Relaxed point defects in Ca2Ti2O5Cl2 (I4/mmm)

Each is one defect in a periodic cell, named by the atoms that it adds and removes. Nearby atoms may have rearranged, and its site needn't be the most stable one. Unless it was free, the lattice is the bulk crystal's, which may come from another functional.

O in place of one Ti atom (Ca18Cl18O46Ti17, charge -2), loosely relaxed in r2SCAN+rVV10:
99
Lattice="11.1678 0 0 0 11.1678 0 5.5839 5.5839 12.1107" pbc="T T T"
O 7.435 3.737 0.002
O 3.73 7.437 0.002
O 7.441 7.445 0.011
O 11.1 7.417 0.022
O 7.42 11.104 0.025
O 10.364 10.353 1.74
Ti 3.738 3.743 1.786
Ti 7.471 3.718 1.806
Ti 11.179 3.671 1.769
Ti 7.43 7.437 1.817
Ti 11.11 7.374 1.817
Ti 3.711 7.475 1.807
Ti 7.377 11.116 1.819
Ti 3.671 11.183 1.772
O 7.519 1.814 2.335
O 3.79 1.915 2.293
O 1.909 3.794 2.292
O 9.28 3.781 2.345
O 1.805 7.527 2.335
O 3.778 9.282 2.346
O 11.167 2.052 2.408
O 5.623 3.742 2.365
O 3.733 5.627 2.367
O 7.438 5.595 2.368
O 11.158 5.611 2.396
O 5.589 7.437 2.365
O 9.277 7.444 2.405
O 7.435 9.278 2.406
O 2.052 11.17 2.413
O 5.61 11.163 2.401
O 11.022 9.321 2.533
O 9.306 11.029 2.55
Ca 1.837 1.843 3.658
Ca 9.419 1.857 3.749
Ca 5.602 1.875 3.765
Ca 1.868 5.607 3.766
Ca 5.579 5.584 3.792
Ca 9.3 5.569 3.809
Ca 5.564 9.301 3.81
Ca 1.85 9.42 3.751
Ca 9.25 9.25 4.019
Cl 3.712 3.716 4.917
Cl 7.464 3.702 4.941
Cl 3.696 7.469 4.942
Cl 11.198 3.767 4.998
Cl 7.408 7.414 5.005
Cl 11.193 7.456 4.965
Cl 3.763 11.202 4.998
Cl 7.448 11.198 4.969
Cl 11.195 11.2 5.063
Cl 5.559 5.561 7.123
Cl 9.328 5.586 7.123
Cl 5.583 9.329 7.126
Cl 9.301 9.307 7.129
Cl 13.039 5.586 7.161
Cl 13.041 9.299 7.172
Cl 5.583 13.043 7.161
Cl 9.296 13.043 7.172
Cl 13.053 13.057 7.198
Ca 7.447 7.449 8.299
Ca 11.175 7.441 8.332
Ca 14.882 7.432 8.343
Ca 7.437 11.179 8.33
Ca 11.177 11.179 8.296
Ca 14.886 11.173 8.324
Ca 7.431 14.885 8.341
Ca 11.169 14.89 8.325
Ca 14.901 14.906 8.378
O 7.508 5.592 9.649
O 11.172 5.58 9.723
O 5.59 7.509 9.651
O 9.323 7.47 9.744
O 7.467 9.327 9.741
O 11.169 9.322 9.728
O 5.576 11.175 9.72
O 9.319 11.172 9.726
O 14.833 5.593 9.774
O 13.003 7.452 9.788
O 14.864 9.317 9.751
O 13.017 11.17 9.758
O 7.449 13.007 9.787
O 11.166 13.019 9.758
O 14.872 13.017 9.779
O 5.591 14.836 9.77
O 9.314 14.867 9.754
O 13.012 14.876 9.78
Ti 5.626 5.625 10.321
Ti 9.291 5.588 10.282
Ti 13.032 5.571 10.326
Ti 5.585 9.294 10.279
Ti 9.312 9.316 10.295
Ti 13.024 9.305 10.31
Ti 5.568 13.033 10.323
Ti 9.301 13.027 10.31
Ti 13.018 13.021 10.318
O 5.757 5.745 11.945
O 9.27 5.577 12.054
O 5.573 9.271 12.05
O 9.351 9.358 12.092

O in place of one Ti atom (Ca18Cl18O46Ti17, charge -4), loosely relaxed in r2SCAN+rVV10:
99
Lattice="11.1678 0 0 0 11.1678 0 5.5839 5.5839 12.1107" pbc="T T T"
O 9.21 11.148 1.152
Ti 3.744 11.17 1.748
Ti 3.764 3.744 1.78
Ti 7.452 3.739 1.809
Ti 11.188 3.744 1.821
Ti 3.762 7.43 1.788
Ti 7.449 7.442 1.815
Ti 11.185 7.426 1.83
Ti 7.441 11.174 1.781
O 3.8 1.928 2.269
O 7.445 1.89 2.347
O 1.941 3.802 2.299
O 9.265 3.805 2.349
O 1.942 7.37 2.305
O 3.803 9.245 2.278
O 5.618 3.746 2.397
O 3.809 5.585 2.394
O 7.416 5.587 2.403
O 5.618 7.425 2.403
O 9.263 7.37 2.355
O 7.443 9.286 2.356
O 2.135 11.167 2.448
O 11.171 2.123 2.485
O 11.185 5.585 2.529
O 11.173 9.047 2.498
O 5.558 11.171 2.45
O 9.234 11.169 2.605
Ca 1.859 1.822 3.644
Ca 1.861 9.351 3.653
Ca 5.592 1.856 3.767
Ca 9.378 1.914 3.766
Ca 1.912 5.584 3.795
Ca 5.603 5.585 3.823
Ca 9.308 5.586 3.826
Ca 5.593 9.32 3.773
Ca 9.377 9.261 3.774
Cl 3.723 3.692 4.952
Cl 7.451 3.709 5
Cl 3.725 7.472 4.957
Cl 7.451 7.453 5.005
Cl 7.457 11.174 5.013
Cl 11.207 11.171 5.043
Cl 11.211 3.755 5.09
Cl 11.211 7.404 5.096
Cl 3.766 11.172 5.063
Cl 9.288 5.575 7.118
Cl 9.294 9.301 7.149
Cl 5.543 5.572 7.155
Cl 13.109 5.572 7.19
Cl 5.575 9.284 7.176
Cl 13.078 9.28 7.198
Cl 5.577 13.044 7.181
Cl 9.293 13.028 7.153
Cl 13.077 13.049 7.202
Ca 7.435 7.445 8.328
Ca 11.178 7.448 8.279
Ca 7.436 11.161 8.319
Ca 11.184 11.162 8.263
Ca 14.897 11.161 8.335
Ca 7.433 14.876 8.34
Ca 11.177 14.874 8.286
Ca 14.901 7.4 8.45
Ca 14.905 14.92 8.459
O 7.517 5.58 9.633
O 11.148 5.578 9.604
O 9.329 7.473 9.728
O 11.171 9.324 9.705
O 5.583 11.158 9.712
O 9.326 11.163 9.695
O 13.019 11.16 9.733
O 11.171 12.998 9.71
O 9.327 14.852 9.736
O 5.609 7.487 9.752
O 12.987 7.459 9.781
O 7.469 9.326 9.76
O 14.874 9.309 9.795
O 7.468 12.992 9.763
O 14.874 13.009 9.797
O 5.611 14.832 9.772
O 12.99 14.861 9.79
O 14.834 5.579 9.922
Ti 9.313 5.58 10.25
Ti 5.594 9.296 10.321
Ti 9.325 9.314 10.283
Ti 13.016 9.306 10.309
Ti 5.592 13.02 10.328
Ti 9.323 13.01 10.29
Ti 13.015 13.015 10.315
Ti 5.67 5.581 10.418
Ti 12.966 5.578 10.353
O 5.997 5.596 12.016
O 9.33 5.581 12.014
O 12.571 5.584 12.062
O 5.592 9.347 12.088
O 9.388 9.381 12.073
O 12.979 9.353 12.102
O 5.591 12.981 12.095
O 9.386 12.956 12.08
O 12.977 12.982 12.108

O in place of one Ti atom (Ca18Cl18O46Ti17, charge -6), loosely relaxed in r2SCAN+rVV10:
99
Lattice="11.1678 0 0 0 11.1678 0 5.5839 5.5839 12.1107" pbc="T T T"
Ti 11.171 7.25 1.669
Ti 3.829 11.166 1.714
Ti 7.361 11.161 1.712
Ti 3.725 3.683 1.832
Ti 7.461 3.681 1.834
Ti 11.178 3.729 1.76
Ti 3.747 7.402 1.794
Ti 7.441 7.405 1.8
O 11.182 8.958 1.862
O 2.145 11.159 2.066
O 9.049 11.159 2.061
O 1.92 7.299 2.246
O 3.812 9.225 2.249
O 3.823 1.875 2.325
O 7.374 1.869 2.328
O 11.189 2.076 2.268
O 9.272 3.741 2.314
O 1.921 3.757 2.299
O 9.269 7.306 2.259
O 7.382 9.229 2.258
O 5.6 3.731 2.393
O 7.412 5.549 2.393
O 3.789 5.55 2.394
O 5.598 7.368 2.41
O 11.178 5.5 2.556
O 5.594 11.134 2.569
Ca 1.621 9.435 3.351
Ca 9.583 9.446 3.359
Ca 9.575 12.644 3.616
Ca 12.761 12.612 3.649
O 11.193 10.865 3.747
Ca 5.595 1.851 3.815
Ca 1.892 5.549 3.792
Ca 5.597 5.55 3.809
Ca 9.301 5.548 3.798
Ca 5.595 9.257 3.782
Cl 3.734 3.704 4.939
Cl 7.45 3.705 4.944
Cl 3.703 7.454 4.947
Cl 11.177 7.505 4.936
Cl 7.475 7.448 4.952
Cl 3.662 11.134 5.01
Cl 7.524 11.14 5.009
Cl 11.181 3.817 5.082
Cl 11.147 11.959 5.999
Cl 9.244 5.621 7.144
Cl 13.08 5.62 7.141
Cl 5.58 9.299 7.097
Cl 5.581 5.594 7.152
Cl 9.291 9.307 7.179
Cl 13.03 9.314 7.176
Cl 5.578 13.089 7.188
Cl 13.349 13.246 7.327
Cl 8.957 13.264 7.357
Ca 11.159 7.497 8.246
Ca 11.157 14.856 8.204
Ca 7.438 7.467 8.335
Ca 14.88 7.467 8.332
Ca 7.459 11.184 8.279
Ca 14.859 11.183 8.276
Ca 11.161 11.16 8.377
Ca 7.366 14.968 8.475
Ca 14.946 14.961 8.46
O 11.159 5.603 9.538
O 5.574 11.158 9.564
O 5.572 7.525 9.683
O 9.329 7.494 9.712
O 12.988 7.493 9.709
O 7.455 9.338 9.739
O 14.86 9.337 9.735
O 9.306 11.177 9.748
O 11.16 13.046 9.679
O 7.488 5.649 9.783
O 14.825 5.644 9.771
O 11.16 9.325 9.778
O 13.012 11.177 9.754
O 7.442 13.016 9.838
O 14.871 13.017 9.821
O 9.318 14.91 9.801
O 12.999 14.906 9.786
O 5.571 14.865 9.881
Ti 12.974 5.614 10.246
Ti 9.344 5.617 10.251
Ti 5.575 9.332 10.259
Ti 9.3 9.318 10.316
Ti 13.019 9.316 10.317
Ti 5.573 12.975 10.28
Ti 9.308 13.045 10.289
Ti 13.012 13.045 10.293
Ti 5.571 5.652 10.421
O 12.748 5.642 11.988
O 9.59 5.651 11.989
O 5.576 9.428 12.015
O 5.565 12.556 11.978
O 5.568 5.765 12.052
O 9.317 9.301 12.096
O 13.025 9.295 12.098
O 9.405 12.97 12.07
O 12.941 12.979 12.075

O in place of one Ti atom (Ca18Cl18O46Ti17, charge -1, atomic moments summing to 0.9 μB), loosely relaxed in r2SCAN+rVV10:
99
Lattice="11.1678 0 0 0 11.1678 0 5.5839 5.5839 12.1107" pbc="T T T"
O 7.458 3.729 0.007
O 11.093 7.362 0.014
O 3.725 7.461 0.007
O 7.486 7.49 0.017
O 7.359 11.098 0.013
O 10.162 10.167 1.544
Ti 11.185 3.64 1.781
Ti 3.739 3.743 1.791
Ti 7.483 3.73 1.803
Ti 11.141 7.3 1.796
Ti 3.726 7.486 1.804
Ti 7.458 7.462 1.814
Ti 7.295 11.146 1.796
Ti 3.636 11.189 1.78
O 7.544 1.79 2.341
O 3.785 1.916 2.307
O 1.912 3.788 2.307
O 7.468 5.62 2.342
O 1.786 7.547 2.34
O 5.616 7.471 2.342
O 11.025 9.419 2.33
O 9.415 11.028 2.332
O 11.167 2.028 2.441
O 5.639 3.743 2.363
O 9.285 3.771 2.364
O 3.74 5.642 2.363
O 11.166 5.579 2.394
O 9.328 7.486 2.422
O 3.767 9.288 2.363
O 7.483 9.333 2.422
O 2.024 11.171 2.439
O 5.575 11.17 2.394
Ca 1.849 1.852 3.699
Ca 5.6 1.889 3.785
Ca 9.415 1.881 3.781
Ca 1.886 5.603 3.784
Ca 5.598 5.6 3.779
Ca 9.304 5.577 3.823
Ca 5.574 9.307 3.823
Ca 1.877 9.418 3.78
Ca 9.268 9.271 4.02
Cl 3.728 3.732 4.922
Cl 7.468 3.713 4.935
Cl 3.71 7.471 4.934
Cl 11.198 7.495 4.93
Cl 7.491 11.203 4.93
Cl 11.197 3.777 5.005
Cl 7.43 7.433 4.984
Cl 3.773 11.202 5.004
Cl 11.164 11.168 5.022
Cl 5.57 5.573 7.133
Cl 9.319 5.597 7.129
Cl 5.595 9.321 7.13
Cl 9.301 9.304 7.134
Cl 13.038 5.6 7.167
Cl 13.033 9.301 7.171
Cl 5.598 13.041 7.166
Cl 9.298 13.036 7.17
Cl 13.039 13.043 7.185
Ca 7.437 7.441 8.324
Ca 11.166 7.443 8.34
Ca 7.439 11.17 8.34
Ca 11.173 11.176 8.316
Ca 14.886 11.168 8.321
Ca 11.165 14.89 8.321
Ca 14.889 7.428 8.354
Ca 7.424 14.893 8.353
Ca 14.907 14.91 8.373
O 7.481 5.588 9.698
O 11.166 5.577 9.727
O 5.584 7.484 9.699
O 11.167 9.318 9.742
O 5.573 11.169 9.728
O 9.315 11.171 9.742
O 14.845 5.588 9.802
O 13.006 7.448 9.787
O 9.316 7.462 9.756
O 7.458 9.319 9.755
O 14.866 9.312 9.752
O 13.018 11.171 9.774
O 7.445 13.009 9.787
O 11.168 13.022 9.773
O 14.874 13.018 9.762
O 5.584 14.848 9.801
O 9.309 14.869 9.751
O 13.015 14.878 9.762
Ti 9.28 5.584 10.295
Ti 13.017 5.573 10.313
Ti 5.58 9.283 10.296
Ti 9.307 9.311 10.303
Ti 13.027 9.305 10.311
Ti 5.569 13.02 10.314
Ti 9.302 13.031 10.311
Ti 13.026 13.029 10.317
Ti 5.607 5.61 10.377
O 5.724 5.723 12.035
O 9.242 5.568 12.068
O 5.565 9.246 12.068
O 9.342 9.346 12.103

O in place of one Ti atom (Ca18Cl18O46Ti17, charge -3, atomic moments summing to 0.9 μB), loosely relaxed in r2SCAN+rVV10:
99
Lattice="11.1678 0 0 0 11.1678 0 5.5839 5.5839 12.1107" pbc="T T T"
O 7.398 7.437 0.004
O 11.168 7.449 0.01
O 9.373 10.591 1.202
Ti 7.362 11.168 1.741
Ti 3.773 3.721 1.795
Ti 7.469 3.742 1.794
Ti 11.196 3.727 1.81
Ti 3.776 7.422 1.807
Ti 7.462 7.442 1.819
Ti 3.706 11.155 1.762
Ti 11.194 7.419 1.85
O 7.519 1.829 2.291
O 3.814 1.886 2.299
O 1.949 3.773 2.299
O 9.278 3.784 2.347
O 1.96 7.366 2.321
O 3.823 9.254 2.308
O 5.648 3.697 2.396
O 3.828 5.563 2.391
O 7.427 5.573 2.372
O 5.635 7.422 2.423
O 9.268 7.365 2.375
O 7.461 9.296 2.366
O 2.08 11.144 2.393
O 9.291 11.079 2.445
O 5.622 11.153 2.409
O 11.168 2.088 2.453
O 11.197 5.574 2.513
O 11.182 9.025 2.563
Ca 1.853 1.807 3.643
Ca 9.398 1.889 3.749
Ca 1.88 9.332 3.687
Ca 5.625 1.841 3.773
Ca 1.918 5.564 3.804
Ca 5.619 5.56 3.827
Ca 9.325 5.562 3.826
Ca 5.613 9.303 3.798
Ca 9.393 9.207 3.857
Cl 3.743 3.677 4.939
Cl 7.525 11.174 4.947
Cl 7.476 3.682 4.962
Cl 7.458 7.43 5.006
Cl 3.744 7.455 4.97
Cl 3.783 11.176 5
Cl 11.197 11.176 5.022
Cl 11.199 3.721 5.072
Cl 11.205 7.382 5.122
Cl 5.593 9.331 7.149
Cl 9.288 9.326 7.148
Cl 5.566 5.569 7.153
Cl 9.256 5.568 7.156
Cl 13.093 5.57 7.176
Cl 13.061 9.328 7.169
Cl 9.283 13.041 7.181
Cl 13.067 13.049 7.199
Cl 5.589 13.056 7.182
Ca 7.437 7.462 8.337
Ca 11.162 7.463 8.261
Ca 11.175 11.187 8.28
Ca 14.896 11.19 8.342
Ca 11.167 14.893 8.294
Ca 14.881 7.448 8.361
Ca 7.433 11.187 8.353
Ca 7.421 14.9 8.392
Ca 14.894 14.92 8.426
O 11.146 5.601 9.623
O 7.48 5.611 9.728
O 5.58 7.517 9.693
O 9.327 7.483 9.736
O 12.986 7.483 9.736
O 11.166 9.336 9.704
O 5.575 11.18 9.743
O 9.321 11.178 9.729
O 13.012 11.182 9.749
O 11.167 13.027 9.725
O 14.819 5.615 9.827
O 7.465 9.336 9.779
O 14.865 9.33 9.774
O 7.458 13.021 9.802
O 14.869 13.031 9.803
O 5.58 14.87 9.808
O 9.321 14.877 9.764
O 12.992 14.893 9.796
Ti 9.291 5.599 10.269
Ti 12.958 5.621 10.297
Ti 5.583 9.32 10.314
Ti 9.326 9.322 10.297
Ti 13.015 9.329 10.296
Ti 9.324 13.027 10.31
Ti 13.015 13.042 10.318
Ti 5.575 5.651 10.396
Ti 5.584 13.057 10.353
O 9.32 5.588 12.037
O 12.642 5.682 12.049
O 5.634 5.806 12.039
O 5.582 9.327 12.084
O 12.988 9.344 12.094
O 9.402 9.356 12.091
O 9.399 12.971 12.102

O in place of one Ti atom (Ca18Cl18O46Ti17, charge -5, atomic moments summing to 0.9 μB), loosely relaxed in r2SCAN+rVV10:
99
Lattice="11.1678 0 0 0 11.1678 0 5.5839 5.5839 12.1107" pbc="T T T"
Ti 11.178 3.744 1.75
Ti 11.175 7.32 1.717
Ti 3.811 11.16 1.73
Ti 7.379 11.157 1.732
Ti 3.739 3.702 1.816
Ti 7.451 3.702 1.817
Ti 3.754 7.398 1.79
Ti 7.436 7.4 1.796
O 11.185 9.005 2.083
O 2.142 11.136 2.168
O 9.052 11.138 2.161
O 3.809 1.884 2.317
O 7.383 1.882 2.315
O 11.182 2.086 2.259
O 1.924 3.757 2.301
O 9.27 3.755 2.305
O 1.93 7.319 2.268
O 9.264 7.325 2.278
O 3.823 9.222 2.261
O 7.374 9.224 2.268
O 5.597 3.736 2.397
O 3.784 5.55 2.4
O 7.413 5.55 2.402
O 5.597 7.361 2.407
O 11.18 5.532 2.529
O 5.595 11.141 2.545
Ca 1.739 9.38 3.456
Ca 9.472 9.394 3.457
Ca 1.7 12.786 3.568
Ca 9.486 12.794 3.557
O 11.202 10.917 3.723
Ca 5.595 1.852 3.808
Ca 1.887 5.55 3.794
Ca 5.597 5.55 3.825
Ca 9.307 5.55 3.797
Ca 5.595 9.265 3.784
Cl 3.705 3.681 4.948
Cl 7.477 3.681 4.948
Cl 3.691 7.467 4.943
Cl 7.489 7.465 4.945
Cl 11.175 3.74 5.047
Cl 11.175 7.507 4.963
Cl 3.653 11.147 5.003
Cl 7.521 11.15 5.001
Cl 11.12 11.663 5.781
Cl 5.578 5.589 7.124
Cl 9.269 5.609 7.139
Cl 13.058 5.611 7.136
Cl 5.578 9.304 7.106
Cl 9.278 9.294 7.195
Cl 13.036 9.305 7.187
Cl 5.577 13.07 7.156
Cl 9.134 13.179 7.327
Cl 13.178 13.17 7.308
Ca 7.432 7.459 8.331
Ca 11.158 7.489 8.262
Ca 14.885 7.462 8.33
Ca 7.453 11.185 8.28
Ca 14.862 11.185 8.279
Ca 11.16 14.895 8.269
Ca 11.156 11.171 8.374
Ca 7.399 14.943 8.409
Ca 14.917 14.94 8.406
O 11.16 5.611 9.588
O 5.573 11.17 9.594
O 7.487 5.627 9.743
O 14.83 5.628 9.741
O 5.574 7.522 9.687
O 9.32 7.489 9.723
O 12.994 7.49 9.72
O 7.453 9.34 9.737
O 14.86 9.341 9.736
O 9.302 11.177 9.747
O 13.011 11.178 9.747
O 11.16 13.043 9.718
O 11.157 9.326 9.76
O 7.445 13.02 9.79
O 14.869 13.019 9.786
O 5.572 14.862 9.793
O 9.318 14.906 9.789
O 13 14.904 9.785
Ti 9.325 5.613 10.258
Ti 12.996 5.612 10.257
Ti 5.574 9.333 10.256
Ti 9.298 9.318 10.307
Ti 13.017 9.318 10.307
Ti 5.574 13.005 10.27
Ti 9.301 13.042 10.289
Ti 13.017 13.041 10.293
Ti 5.575 5.632 10.395
O 9.509 5.632 12.006
O 12.829 5.626 12.008
O 5.576 5.696 12.027
O 5.58 9.433 12.015
O 5.575 12.742 12.006
O 9.334 9.324 12.092
O 13.002 9.325 12.093
O 9.384 12.964 12.073
O 12.959 12.966 12.079

Cl in place of one Ca atom (Ca17Cl19O45Ti18, charge +1), loosely relaxed in r2SCAN+rVV10:
99
Lattice="11.1678 0 0 0 11.1678 0 5.5839 5.5839 12.1107" pbc="T T T"
O 3.619 3.63 0.003
O 7.536 3.627 0.001
O 3.622 7.538 0.001
O 7.538 7.544 0.001
Ti 3.712 3.717 1.815
Ti 7.468 3.716 1.812
Ti 11.176 3.734 1.799
Ti 3.712 7.472 1.813
Ti 7.469 7.473 1.814
Ti 11.175 7.459 1.799
Ti 3.729 11.18 1.799
Ti 7.455 11.179 1.799
Ti 11.176 11.181 1.8
O 11.177 1.878 2.329
O 5.59 3.728 2.306
O 3.723 5.595 2.308
O 7.46 5.594 2.306
O 11.176 5.596 2.343
O 5.59 7.464 2.306
O 11.177 9.315 2.329
O 1.874 11.181 2.329
O 5.592 11.18 2.344
O 9.311 11.18 2.329
O 3.726 1.866 2.361
O 7.457 1.865 2.361
O 1.861 3.73 2.363
O 9.321 3.729 2.358
O 1.861 7.461 2.361
O 9.321 7.462 2.362
O 3.725 9.325 2.358
O 7.459 9.326 2.364
Ca 5.591 5.595 3.744
Ca 1.855 1.859 3.815
Ca 5.591 1.869 3.792
Ca 9.326 1.86 3.813
Ca 1.865 5.595 3.793
Ca 9.316 5.594 3.79
Ca 1.855 9.33 3.812
Ca 5.59 9.32 3.791
Ca 9.326 9.329 3.813
Cl 3.738 3.743 4.922
Cl 7.436 3.742 4.921
Cl 3.737 7.442 4.92
Cl 7.436 7.44 4.922
Cl 11.172 11.177 4.902
Cl 11.169 3.733 4.962
Cl 11.17 7.451 4.962
Cl 3.727 11.174 4.961
Cl 7.446 11.175 4.964
Cl 5.572 5.577 7.143
Cl 9.291 5.577 7.145
Cl 13.023 5.578 7.145
Cl 5.572 9.294 7.145
Cl 5.573 13.027 7.144
Cl 9.269 9.271 7.209
Cl 13.043 9.272 7.208
Cl 9.268 13.048 7.205
Cl 13.045 13.048 7.201
Ca 11.154 7.485 8.192
Ca 7.48 11.158 8.186
Ca 14.825 11.159 8.192
Ca 11.155 14.831 8.187
Ca 7.419 14.893 8.25
Ca 7.419 7.424 8.251
Ca 14.888 7.424 8.254
Ca 14.888 14.893 8.251
O 11.151 5.572 9.721
O 9.305 7.424 9.741
O 12.996 7.426 9.743
O 7.422 9.315 9.739
O 14.883 9.312 9.739
O 5.567 11.158 9.721
Cl 11.144 11.156 9.745
O 7.424 12.997 9.741
O 14.885 13.003 9.738
O 9.309 14.886 9.738
O 12.995 14.886 9.738
O 7.444 5.571 9.753
O 14.861 5.571 9.754
O 5.57 7.448 9.755
O 9.293 11.156 9.849
O 11.152 13.019 9.85
O 5.57 14.864 9.752
O 11.149 9.289 9.855
O 13.021 11.159 9.856
Ti 5.569 5.572 10.306
Ti 9.307 5.572 10.305
Ti 12.999 5.571 10.306
Ti 9.171 9.172 10.335
Ti 13.134 9.179 10.332
Ti 5.569 9.313 10.305
Ti 5.568 13.003 10.306
Ti 9.171 13.142 10.333
Ti 13.134 13.135 10.333
O 5.58 5.584 12.098
O 9.325 5.585 12.094
O 13.003 5.581 12.095
O 5.583 9.33 12.094
O 5.579 13.007 12.095

Cl in place of one Ca atom (Ca17Cl19O45Ti18, charge -1), loosely relaxed in r2SCAN+rVV10:
99
Lattice="11.1678 0 0 0 11.1678 0 5.5839 5.5839 12.1107" pbc="T T T"
O 7.535 3.634 0.05
O 11.168 3.72 0.007
O 11.168 11.161 0.019
O 3.626 3.628 0.056
Ti 3.716 3.721 1.83
Ti 7.467 3.719 1.824
Ti 11.177 3.732 1.804
Ti 3.728 7.477 1.784
Ti 7.452 7.475 1.783
Ti 11.177 7.466 1.797
Ti 3.733 11.183 1.796
Ti 7.453 11.182 1.794
Ti 11.177 11.188 1.82
O 5.591 3.734 2.312
O 3.724 5.614 2.297
O 7.46 5.611 2.289
O 11.179 5.608 2.339
O 1.87 7.477 2.329
O 5.591 7.479 2.308
O 9.315 7.475 2.32
O 11.18 9.323 2.348
O 1.874 11.187 2.347
O 5.594 11.185 2.341
O 9.314 11.184 2.342
O 3.727 1.863 2.383
O 7.461 1.861 2.376
O 11.177 1.881 2.366
O 1.855 3.737 2.391
O 9.33 3.735 2.384
O 3.73 9.33 2.358
O 7.459 9.328 2.352
Ca 5.593 5.622 3.722
Ca 1.872 1.871 3.839
Ca 5.595 1.872 3.79
Ca 9.31 1.869 3.838
Ca 1.875 5.616 3.775
Ca 9.31 5.616 3.767
Ca 1.869 9.331 3.801
Ca 5.594 9.322 3.781
Ca 9.318 9.329 3.796
Cl 3.79 3.806 4.862
Cl 7.39 3.813 4.854
Cl 3.746 7.452 4.908
Cl 7.436 7.451 4.905
Cl 11.173 7.458 4.924
Cl 3.753 11.149 4.943
Cl 7.427 11.145 4.941
Cl 11.178 11.182 4.925
Cl 11.17 3.77 4.958
Cl 9.056 13.206 6.998
Cl 13.254 13.186 6.999
Cl 5.576 5.588 7.172
Cl 9.286 5.605 7.15
Cl 13.031 5.604 7.152
Cl 9.256 9.232 7.199
Cl 13.066 9.23 7.196
Cl 5.574 9.281 7.17
Cl 5.574 13.012 7.181
Ca 11.156 14.837 8.14
Ca 7.436 7.419 8.349
Ca 14.873 7.418 8.349
Ca 7.497 11.129 8.31
Ca 14.819 11.127 8.307
Cl 11.152 11.512 8.278
Ca 7.424 14.903 8.31
Ca 14.89 14.906 8.31
Ca 11.154 7.51 8.364
O 11.155 12.783 9.411
O 11.157 5.569 9.707
O 9.399 14.818 9.731
O 12.912 14.817 9.735
O 7.452 5.511 9.795
O 14.861 5.512 9.796
O 5.571 7.386 9.792
O 9.271 7.396 9.783
O 13.037 7.397 9.783
O 7.402 9.261 9.753
O 14.91 9.261 9.755
O 5.572 11.171 9.756
O 7.428 13.047 9.753
O 14.888 13.046 9.752
O 5.572 14.864 9.767
O 11.157 9.206 10.037
O 9.156 11.147 10.047
O 13.159 11.146 10.035
Ti 5.573 5.556 10.331
Ti 9.324 5.557 10.298
Ti 12.99 5.56 10.298
Ti 5.574 9.286 10.307
Ti 5.574 13.008 10.306
Ti 9.208 12.991 10.306
Ti 13.111 12.992 10.303
Ti 9.306 9.291 10.366
Ti 13.007 9.294 10.362
O 5.585 13.028 12.104
O 9.34 13.129 12.098
O 12.995 13.122 12.096
O 9.341 16.729 12.107
O 12.992 16.73 12.107

Cl in place of one Ca atom (Ca17Cl19O45Ti18, charge -3), loosely relaxed in r2SCAN+rVV10:
99
Lattice="11.1678 0 0 0 11.1678 0 5.5839 5.5839 12.1107" pbc="T T T"
O 7.525 3.54 0.037
O 3.64 3.56 0.036
O 11.169 3.683 0.006
O 11.164 7.435 0.02
O 3.18 7.584 0.04
O 7.97 7.595 0.035
Ti 3.644 7.481 1.728
Ti 7.526 7.481 1.726
Ti 3.723 11.172 1.747
Ti 7.456 11.168 1.749
Ti 3.711 3.709 1.8
Ti 7.472 3.703 1.8
Ti 11.178 3.716 1.799
Ti 11.175 7.459 1.8
Ti 11.176 11.183 1.797
O 5.589 7.483 2.144
O 3.695 5.605 2.233
O 7.488 5.602 2.223
O 5.591 3.724 2.251
O 11.179 5.587 2.338
O 3.697 9.333 2.313
O 7.484 9.334 2.319
O 11.179 9.333 2.34
O 1.871 11.191 2.322
O 5.591 11.171 2.267
O 9.315 11.188 2.315
O 3.729 1.846 2.364
O 7.457 1.842 2.367
O 11.178 1.87 2.37
O 1.855 3.716 2.381
O 9.333 3.714 2.375
O 1.833 7.47 2.448
O 9.351 7.469 2.435
Ca 5.592 5.652 3.585
Ca 5.589 9.287 3.663
Ca 1.885 1.857 3.83
Ca 5.591 1.855 3.754
Ca 9.303 1.855 3.827
Ca 1.877 5.602 3.774
Ca 9.308 5.603 3.764
Ca 1.864 9.338 3.802
Ca 9.32 9.335 3.796
Cl 3.833 3.843 4.779
Cl 7.353 3.844 4.775
Cl 11.17 3.772 4.938
Cl 3.779 7.452 4.888
Cl 7.4 7.45 4.884
Cl 3.79 11.097 4.867
Cl 7.393 11.096 4.868
Cl 11.173 11.171 4.913
Cl 11.169 7.471 4.99
Cl 8.94 13.189 6.771
Cl 13.391 13.188 6.759
Cl 9.26 5.589 7.098
Cl 13.059 5.589 7.096
Cl 5.579 12.988 7.096
Cl 5.575 5.55 7.185
Cl 5.573 9.285 7.196
Cl 9.263 9.297 7.241
Cl 13.056 9.295 7.236
Ca 11.159 14.839 8.044
Ca 7.44 7.408 8.338
Ca 14.871 7.408 8.341
Ca 11.158 7.515 8.331
Ca 7.44 14.811 8.345
Ca 14.874 14.814 8.343
Ca 7.509 11.173 8.384
Ca 14.8 11.171 8.387
Cl 11.171 12.268 8.568
O 11.157 5.529 9.622
O 9.298 7.359 9.74
O 13.012 7.359 9.744
O 7.382 13.013 9.716
O 14.925 13.014 9.711
O 9.409 14.765 9.66
O 12.907 14.771 9.662
O 7.466 5.494 9.769
O 14.848 5.498 9.771
O 5.572 7.365 9.759
O 7.418 9.222 9.758
O 14.893 9.22 9.762
O 5.57 11.104 9.778
O 5.569 14.881 9.769
O 11.158 9.227 9.958
O 9.149 11.131 10.128
O 13.17 11.127 10.149
Ti 9.333 5.529 10.241
Ti 12.986 5.527 10.245
Ti 5.574 5.532 10.3
Ti 5.575 9.274 10.296
Ti 9.316 9.309 10.339
Ti 13.003 9.304 10.345
Ti 5.573 12.993 10.3
Ti 9.459 12.988 10.438
Ti 12.865 12.986 10.435
O 11.161 13.106 11.163
O 5.585 5.585 12.109
O 9.347 16.719 12.058
O 12.987 16.715 12.062
